Relaxed structures from a DFT study of H2S adsorbed on Si(111), with one H on each top Si atom

They can include metastable forms and reference structures, such as a clean host or a free molecule. Learned potentials proposed many of the starting structures, and made any amorphous part.

A slab (H20SSi54), relaxed in r2SCAN+rVV10 with the first 27 atoms held:
75
Lattice="11.531 0 0 -5.7655 9.9862 0 0 0 27" pbc="T T F"
H 1.922 1.11 5
H 5.766 1.11 5
H 9.609 1.11 5
H 0 4.438 5
H 3.844 4.438 5
H 7.687 4.438 5
H -1.922 7.767 5
H 1.922 7.767 5
H 5.766 7.767 5
Si 1.922 1.11 6.496
Si 5.766 1.11 6.496
Si 9.609 1.11 6.496
Si 0 4.438 6.496
Si 3.844 4.438 6.496
Si 7.687 4.438 6.496
Si -1.922 7.767 6.496
Si 1.922 7.767 6.496
Si 5.766 7.767 6.496
Si 0 0 7.28
Si 3.844 0 7.28
Si 7.687 0 7.28
Si -1.922 3.329 7.28
Si 1.922 3.329 7.28
Si 5.766 3.329 7.28
Si -3.844 6.657 7.28
Si 0 6.657 7.28
Si 3.844 6.657 7.28
Si 0 0 9.629
Si 3.843 0 9.629
Si 7.688 0 9.629
Si -1.921 3.328 9.629
Si 1.922 3.328 9.629
Si 5.766 3.329 9.63
Si -3.844 6.657 9.63
Si 0 6.657 9.627
Si 3.845 6.657 9.63
Si 0.001 2.218 10.417
Si 3.845 2.219 10.417
Si 7.688 2.219 10.416
Si -1.921 5.548 10.413
Si 1.922 5.548 10.411
Si 5.767 5.547 10.422
Si -3.843 8.876 10.417
Si 0.001 8.876 10.412
Si 3.845 8.876 10.416
Si 0.002 2.219 12.769
Si 3.842 2.22 12.769
Si 7.692 2.222 12.768
Si -1.92 5.547 12.762
Si 1.919 5.549 12.76
Si 5.769 5.546 12.776
Si -3.843 8.875 12.769
Si 0.001 8.872 12.763
Si 3.846 8.875 12.768
Si 1.923 1.107 13.532
Si 5.769 1.106 13.518
Si 9.611 1.108 13.53
Si 0.001 4.439 13.528
Si 3.839 4.441 13.525
Si 7.695 4.439 13.534
Si -1.92 7.765 13.528
Si 1.924 7.765 13.528
Si 5.767 7.766 13.535
H 1.925 1.109 15.028
H 5.77 1.088 15.016
H 9.61 1.109 15.026
H 0.003 4.442 15.023
H 3.809 4.447 15.02
H 7.709 4.439 15.028
H -1.917 7.764 15.024
H 1.921 7.763 15.023
H 5.767 7.769 15.03
H 5.533 2.817 16.403
S 5.444 3.779 17.335
H 6.379 3.191 18.099

A slab (H20SSi54), relaxed in r2SCAN+rVV10 with the first 27 atoms held:
75
Lattice="11.531 0 0 -5.7655 9.9862 0 0 0 27" pbc="T T F"
H 1.922 1.11 5
H 5.766 1.11 5
H 9.609 1.11 5
H 0 4.438 5
H 3.844 4.438 5
H 7.687 4.438 5
H -1.922 7.767 5
H 1.922 7.767 5
H 5.766 7.767 5
Si 1.922 1.11 6.496
Si 5.766 1.11 6.496
Si 9.609 1.11 6.496
Si 0 4.438 6.496
Si 3.844 4.438 6.496
Si 7.687 4.438 6.496
Si -1.922 7.767 6.496
Si 1.922 7.767 6.496
Si 5.766 7.767 6.496
Si 0 0 7.28
Si 3.844 0 7.28
Si 7.687 0 7.28
Si -1.922 3.329 7.28
Si 1.922 3.329 7.28
Si 5.766 3.329 7.28
Si -3.844 6.657 7.28
Si 0 6.657 7.28
Si 3.844 6.657 7.28
Si -0.001 0 9.629
Si 7.689 0 9.629
Si -1.921 3.329 9.629
Si 1.922 3.33 9.629
Si 5.767 3.33 9.629
Si -3.844 6.656 9.63
Si 0.001 6.656 9.63
Si 3.845 6.658 9.631
Si -1.923 9.985 9.625
Si 0.001 2.219 10.416
Si 3.845 2.217 10.408
Si 7.688 2.219 10.416
Si -1.921 5.547 10.417
Si 1.924 5.548 10.421
Si 5.766 5.548 10.421
Si -3.843 8.876 10.413
Si 0 8.877 10.409
Si 3.845 8.876 10.42
Si 0.002 2.218 12.768
Si 3.845 2.215 12.756
Si 7.689 2.219 12.768
Si -1.921 5.548 12.769
Si 1.925 5.55 12.775
Si 5.768 5.549 12.775
Si -3.844 8.875 12.762
Si -0.001 8.877 12.757
Si 3.846 8.876 12.774
Si 1.925 1.107 13.525
Si 5.766 1.108 13.524
Si 9.611 1.109 13.531
Si 0.002 4.438 13.529
Si 3.848 4.428 13.524
Si 7.69 4.437 13.533
Si -1.92 7.769 13.525
Si 1.918 7.773 13.529
Si 5.77 7.769 13.537
H 1.931 1.109 15.021
H 5.761 1.106 15.02
H 9.611 1.112 15.027
H 0.002 4.437 15.027
H 3.852 4.385 15.018
H 7.692 4.435 15.028
H -1.917 7.772 15.021
H 1.895 7.791 15.023
H 5.787 7.78 15.03
H 2.49 5.85 16.823
S 3.704 6.227 17.252
H 3.18 7.144 18.08

A slab (H20SSi54), relaxed in r2SCAN+rVV10 with the first 27 atoms held:
75
Lattice="11.531 0 0 -5.7655 9.9862 0 0 0 27" pbc="T T F"
H 1.922 1.11 5
H 5.766 1.11 5
H 9.609 1.11 5
H 0 4.438 5
H 3.844 4.438 5
H 7.687 4.438 5
H -1.922 7.767 5
H 1.922 7.767 5
H 5.766 7.767 5
Si 1.922 1.11 6.496
Si 5.766 1.11 6.496
Si 9.609 1.11 6.496
Si 0 4.438 6.496
Si 3.844 4.438 6.496
Si 7.687 4.438 6.496
Si -1.922 7.767 6.496
Si 1.922 7.767 6.496
Si 5.766 7.767 6.496
Si 0 0 7.28
Si 3.844 0 7.28
Si 7.687 0 7.28
Si -1.922 3.329 7.28
Si 1.922 3.329 7.28
Si 5.766 3.329 7.28
Si -3.844 6.657 7.28
Si 0 6.657 7.28
Si 3.844 6.657 7.28
Si 0.001 0 9.628
Si 3.843 -0.001 9.628
Si 7.687 0 9.628
Si -1.921 3.329 9.629
Si 1.922 3.331 9.631
Si 5.766 3.328 9.628
Si -3.843 6.657 9.628
Si 0.003 6.655 9.631
Si 3.842 6.656 9.63
Si 0.001 2.219 10.415
Si 3.844 2.218 10.413
Si 7.689 2.219 10.416
Si -1.921 5.548 10.415
Si 1.923 5.548 10.431
Si 5.767 5.548 10.413
Si -3.843 8.876 10.417
Si 0 8.876 10.412
Si 3.845 8.876 10.411
Si 0.001 2.22 12.765
Si 3.845 2.216 12.762
Si 7.688 2.218 12.767
Si -1.919 5.546 12.766
Si 1.923 5.546 12.79
Si 5.767 5.545 12.762
Si -3.842 8.876 12.769
Si -0.002 8.877 12.762
Si 3.845 8.878 12.761
Si 1.923 1.11 13.529
Si 5.766 1.108 13.527
Si 9.612 1.109 13.527
Si -0.003 4.434 13.539
Si 3.852 4.431 13.53
Si 7.69 4.438 13.527
Si -1.919 7.765 13.529
Si 1.922 7.775 13.525
Si 5.765 7.764 13.525
H 1.925 1.112 15.024
H 5.764 1.106 15.023
H 9.613 1.105 15.023
H -0.023 4.421 15.032
H 3.877 4.413 15.024
H 7.687 4.44 15.023
H -1.915 7.765 15.025
H 1.919 7.82 15.019
H 5.758 7.761 15.022
H 3.27 6.363 16.866
S 2.055 5.961 17.267
H 2.578 5.029 18.08
